Relaxed surfaces of C2N9B9 (R3m)

Miller indices refer to the conventional cell with roughly a = 2.5 Å, c = 125.2 Å. A slab's termination, or an adsorbate's site, needn't be the most stable one. Unless it was free, the lattice is the bulk crystal's, which may come from another functional.

A (0001) slab (18 B, 4 C and 18 N atoms), relaxed in r2SCAN with the first 31 atoms held:
40
Lattice="2.5497 0 0 -1.2748 2.2081 0 0 0 53.2762" pbc="T T F"
B 1.275 0.736 11.235
N 1.275 0.736 12.787
B 0 1.472 13.317
N 0 1.472 14.869
B 0 0 15.399
N 0 0 16.951
B 1.275 0.736 17.481
N 1.275 0.736 19.033
B 0 1.472 19.563
N 0 1.472 21.116
B 0 0 21.645
N 0 0 23.198
B 1.275 0.736 23.727
N 1.275 0.736 25.28
B 0 1.472 25.809
N 0 1.472 27.362
B 0 0 27.891
N 0 0 29.444
B 1.275 0.736 29.973
N 1.275 0.736 31.526
B 0 1.472 32.055
N 0 1.472 33.608
B 0 0 34.137
N 0 0 35.69
B 1.275 0.736 36.219
N 1.275 0.736 37.772
B 0 1.472 38.301
N 0 1.472 39.854
B 0 0 40.383
N 0 0 41.936
B 1.275 0.736 42.465
C 1.275 0.736 5.434
C 0 1.472 5.436
N 0 1.472 8.708
B 0 0 8.97
N 0 0 10.773
N 1.275 0.736 44.034
B 0 1.472 44.536
C 0 1.472 46.307
C 0 0 46.494
